Relaxed surfaces of Pd3BiTe2 (P63/mmc)

Miller indices refer to the conventional cell with roughly a = 4.2 Å, c = 17.0 Å. A slab's termination, or an adsorbate's site, needn't be the most stable one. Unless it was free, the lattice is the bulk crystal's, which may come from another functional.

A (10-12) slab (8 Bi, 24 Pd and 16 Te atoms), relaxed in r2SCAN+rVV10 with the first 22 atoms held:
48
Lattice="4.2028 0 0 0 18.5107 0 0 0 28.9548" pbc="T T F"
Pd 0 4.961 11.685
Pd 2.101 14.217 11.685
Bi 2.101 9.35 12.243
Te 0 12.412 12.233
Pd 0 7.554 12.794
Pd 2.101 16.809 12.794
Te 0 2.68 13.349
Te 2.101 5.811 13.369
Pd 2.101 0.937 13.923
Pd 0 10.193 13.923
Te 2.101 14.59 14.484
Bi 0 17.651 14.474
Pd 2.101 3.53 15.032
Pd 0 12.785 15.032
Bi 0 7.919 15.59
Te 2.101 10.981 15.58
Pd 2.101 6.122 16.141
Pd 0 15.378 16.141
Te 2.101 1.248 16.695
Te 0 4.38 16.715
Pd 2.101 8.761 17.269
Pd 0 18.017 17.269
Te 2.101 17.405 7.894
Te 2.101 13.957 8.077
Pd 0 15.711 8.345
Bi 0 10.564 8.835
Pd 0 18.186 9.55
Pd 2.101 8.865 9.611
Pd 0 13.272 9.646
Te 2.101 3.974 10.038
Te 0 7.238 9.966
Pd 0 2.354 10.614
Pd 2.101 11.58 10.575
Bi 2.101 0.603 11.061
Te 0 15.96 11.18
Bi 2.101 16.251 17.813
Te 0 13.092 17.921
Pd 0 2.144 18.325
Pd 2.101 11.357 18.338
Bi 2.101 6.533 18.981
Te 0 9.672 18.969
Pd 2.101 0.399 19.314
Pd 0 4.776 19.307
Pd 2.101 13.923 19.401
Te 2.101 3.105 20.002
Pd 2.101 16.431 20.566
Te 0 18.109 20.899
Bi 0 14.695 21.115

A (10-10) slab (6 Bi, 18 Pd and 12 Te atoms), relaxed in r2SCAN+rVV10:
36
Lattice="4.2028 0 0 0 17.0192 0 0 0 24.166" pbc="T T F"
Bi 0 12.764 7.211
Te 0 1.434 7.426
Te 0 7.076 7.426
Pd 2.101 11.346 8.376
Pd 2.101 14.183 8.376
Pd 2.101 0.01 8.521
Pd 2.101 8.499 8.521
Pd 2.101 2.798 8.62
Pd 2.101 5.711 8.62
Te 0 9.978 9.439
Te 0 15.551 9.439
Bi 0 4.255 9.664
Bi 2.101 12.764 10.817
Te 2.101 1.44 11.036
Te 2.101 7.07 11.036
Pd 0 11.316 11.963
Pd 0 14.213 11.963
Pd 0 0 12.083
Pd 0 8.51 12.083
Pd 0 2.806 12.203
Pd 0 5.703 12.203
Te 2.101 9.949 13.13
Te 2.101 15.58 13.13
Bi 2.101 4.255 13.349
Bi 0 12.764 14.502
Te 0 1.468 14.727
Te 0 7.041 14.727
Pd 2.101 11.308 15.546
Pd 2.101 14.221 15.546
Pd 2.101 8.52 15.645
Pd 2.101 17.009 15.645
Pd 2.101 2.836 15.79
Pd 2.101 5.674 15.79
Te 0 9.944 16.74
Te 0 15.585 16.74
Bi 0 4.255 16.955

A (10-13) slab (16 Bi, 48 Pd and 32 Te atoms), relaxed in r2SCAN+rVV10 with the first 42 atoms held:
96
Lattice="8.4057 0 0 2.1014 20.2209 0 0 0 26.7321" pbc="T T F"
Te 4.203 4.637 11.565
Te 8.406 4.637 11.565
Bi 2.101 11.399 11.579
Bi 6.304 11.399 11.579
Te 4.203 18.16 11.593
Te 8.406 18.16 11.593
Pd 2.101 2.824 11.843
Pd 6.304 2.824 11.843
Pd 4.203 9.535 11.825
Pd 8.406 9.535 11.825
Pd 2.101 16.29 11.834
Pd 6.304 16.29 11.834
Bi 4.203 0.96 12.09
Bi 8.406 0.96 12.09
Te 2.101 7.722 12.103
Te 6.304 7.722 12.103
Te 4.203 14.42 12.076
Te 8.406 14.42 12.076
Pd 2.101 5.197 13.366
Pd 6.304 5.197 13.366
Pd 4.203 11.951 13.375
Pd 8.406 11.951 13.375
Pd 2.101 18.663 13.357
Pd 6.304 18.663 13.357
Te 2.101 2.671 14.629
Te 6.304 2.671 14.629
Bi 4.203 9.433 14.642
Bi 8.406 9.433 14.642
Te 2.101 16.195 14.656
Te 6.304 16.195 14.656
Pd 4.203 0.858 14.907
Pd 8.406 0.858 14.907
Pd 2.101 7.57 14.889
Pd 6.304 7.57 14.889
Pd 4.203 14.324 14.898
Pd 8.406 14.324 14.898
Te 2.101 12.454 15.139
Te 6.304 12.454 15.139
Te 4.203 5.757 15.167
Te 8.406 5.757 15.167
Bi 4.203 19.216 15.153
Bi 8.406 19.216 15.153
Te 2.1 19.556 8.085
Te 8.406 10.055 8.177
Te 4.203 9.948 8.272
Te 6.303 19.843 8.417
Te 2.024 6.415 8.497
Te 6.387 6.415 8.501
Bi 4.207 13.401 8.472
Bi 8.402 13.365 8.456
Pd 2.13 11.589 8.845
Pd 6.276 11.59 8.842
Bi 2.315 2.885 8.908
Bi 6.096 2.884 8.904
Pd 4.207 4.856 8.906
Pd 4.197 18.083 8.863
Pd 8.409 18.083 8.866
Pd 8.409 4.542 8.966
Te 2.1 16.4 9.021
Te 6.303 16.413 9.006
Pd 8.408 1.637 9.22
Pd 2.04 8.937 9.645
Pd 6.366 8.945 9.65
Pd 2.256 0.356 10.289
Pd 6.15 0.357 10.29
Pd 2.098 13.939 10.335
Pd 6.309 13.948 10.332
Pd 8.405 7.051 10.372
Pd 4.203 7.15 10.396
Pd 4.202 3.237 16.419
Pd 8.406 3.239 16.401
Pd 2.108 10.008 16.47
Pd 6.299 10.033 16.48
Pd 4.073 16.687 16.482
Pd 8.54 16.683 16.488
Pd 6.304 15.07 17.023
Te 4.203 0.698 17.748
Bi 2.094 7.411 17.683
Bi 6.302 7.424 17.679
Te 8.408 0.673 17.778
Pd 2.103 12.532 17.836
Pd 4.213 19.247 17.82
Pd 8.398 19.249 17.82
Pd 4.202 5.634 17.892
Pd 8.397 5.631 17.903
Pd 6.311 12.506 17.999
Te 2.094 3.907 18.192
Te 6.303 3.899 18.188
Te 4.081 14.317 18.187
Te 8.525 14.31 18.191
Te 4.201 10.836 18.288
Te 8.413 10.824 18.286
Bi 2.103 17.481 18.321
Bi 6.307 17.523 18.375
Pd 4.197 8.364 18.998
Pd 8.401 8.355 19.016

A (10-16) slab (10 Bi, 30 Pd and 20 Te atoms), relaxed in r2SCAN+rVV10 with the first 12 atoms held:
60
Lattice="4.2028 0 0 0 27.6871 0 0 0 24.1952" pbc="T T F"
Te 2.101 2.875 11.705
Bi 2.101 12.12 11.725
Te 2.101 21.365 11.745
Pd 2.101 0.116 12.111
Pd 0 4.72 12.098
Pd 2.101 9.324 12.084
Pd 0 13.959 12.111
Pd 2.101 18.563 12.098
Pd 0 23.168 12.084
Te 2.101 6.564 12.49
Te 2.101 15.762 12.45
Bi 2.101 25.007 12.47
Bi 2.101 17.645 7.147
Te 2.101 27.411 7.209
Te 2.101 8.62 7.294
Pd 0 1.324 7.7
Pd 0 10.287 7.728
Pd 2.101 5.895 7.762
Pd 2.101 14.854 7.789
Pd 0 19.342 7.799
Bi 2.101 3.127 7.869
Te 2.101 12.139 7.863
Te 2.101 21.16 7.925
Te 0 24.553 8.888
Te 0 5.787 9.354
Bi 0 14.96 9.482
Pd 2.101 26.182 9.666
Pd 0 12.187 9.839
Pd 2.101 16.871 9.823
Pd 0 21.302 9.84
Pd 0 3.065 9.886
Pd 2.101 7.678 9.853
Pd 2.101 23.34 9.963
Bi 0 0.247 10.222
Te 0 18.552 10.296
Te 0 9.432 10.369
Te 0 0.008 13.826
Te 0 18.575 13.899
Bi 0 9.193 13.973
Pd 2.101 13.787 14.232
Pd 2.101 1.762 14.342
Pd 0 6.375 14.309
Pd 0 15.825 14.355
Pd 2.101 20.256 14.372
Pd 0 24.94 14.357
Pd 2.101 10.945 14.529
Bi 0 22.167 14.714
Te 0 3.653 14.842
Te 0 12.574 15.307
Bi 2.101 6.312 16.326
Te 2.101 15.967 16.27
Te 2.101 24.988 16.332
Pd 2.101 3.545 16.433
Pd 0 17.785 16.397
Pd 2.101 22.273 16.407
Pd 0 8.115 16.495
Pd 0 26.84 16.468
Te 2.101 0.82 16.901
Te 2.101 9.716 16.986
Bi 2.101 19.482 17.048
